Relaxed structures: CaRhBi

Films of CaRhBi with (010) faces were cut to different thicknesses. Each has the bulk's composition, and bare surfaces. Indices refer to the conventional cell of the ordered crystal (Pnma). The in-plane lattice was held at the bulk's, and all atoms relaxed.

The (010) surface of CaRhBi (Pnma), 4.7 Å film, relaxed in r2SCAN:
12
Lattice="7.9527 0 0 0 7.4045 0 0 0 15.3346" pbc="T T F"
Bi 6.823 2.582 6.128
Bi 5.106 6.284 6.128
Ca 2.698 3.407 6.572
Ca 1.278 7.109 6.572
Rh 4.669 1.285 7.264
Rh 7.26 4.987 7.264
Rh 0.692 2.417 8.071
Rh 3.284 6.119 8.071
Ca 6.674 0.296 8.763
Ca 5.255 3.998 8.763
Bi 2.846 1.121 9.207
Bi 1.13 4.823 9.207

The (010) surface of CaRhBi (Pnma), 4.7 Å film, relaxed in PBEsol:
12
Lattice="7.929 0 0 0 7.2956 0 0 0 15.3346" pbc="T T F"
Bi 6.761 2.543 6.128
Bi 5.132 6.191 6.128
Ca 2.692 3.37 6.577
Ca 1.272 7.017 6.577
Rh 4.633 1.271 7.283
Rh 7.261 4.919 7.283
Rh 0.668 2.377 8.052
Rh 3.296 6.025 8.052
Ca 6.657 0.278 8.758
Ca 5.237 3.926 8.758
Bi 2.797 1.105 9.206
Bi 1.168 4.752 9.206

The (010) surface of CaRhBi (Pnma), 7.0 Å film, relaxed in r2SCAN:
18
Lattice="7.9527 0 0 0 7.4045 0 0 0 17.6692" pbc="T T F"
Bi 7.391 2.52 6.356
Bi 4.538 6.222 6.356
Ca 2.68 3.463 6.542
Ca 1.296 7.165 6.542
Rh 4.898 1.478 6.708
Rh 7.031 5.18 6.708
Ca 6.403 0.172 8.835
Bi 3.305 1.234 8.835
Rh 0.815 2.187 8.835
Ca 5.526 3.875 8.835
Bi 0.671 4.936 8.835
Rh 3.162 5.889 8.835
Rh 4.898 1.478 10.962
Rh 7.031 5.18 10.962
Ca 2.68 3.463 11.127
Ca 1.296 7.165 11.127
Bi 7.391 2.52 11.313
Bi 4.538 6.222 11.313

The (010) surface of CaRhBi (Pnma), 7.0 Å film, relaxed in PBEsol:
18
Lattice="7.929 0 0 0 7.2956 0 0 0 17.6692" pbc="T T F"
Bi 7.385 2.505 6.379
Bi 4.508 6.152 6.379
Ca 2.691 3.405 6.569
Ca 1.273 7.052 6.569
Rh 4.908 1.492 6.719
Rh 6.986 5.14 6.719
Ca 6.398 0.16 8.835
Bi 3.314 1.18 8.835
Rh 0.817 2.1 8.835
Ca 5.496 3.807 8.835
Bi 0.651 4.828 8.835
Rh 3.147 5.748 8.835
Rh 4.908 1.492 10.95
Rh 6.986 5.14 10.95
Ca 2.691 3.405 11.1
Ca 1.273 7.052 11.1
Bi 7.385 2.505 11.29
Bi 4.508 6.152 11.29
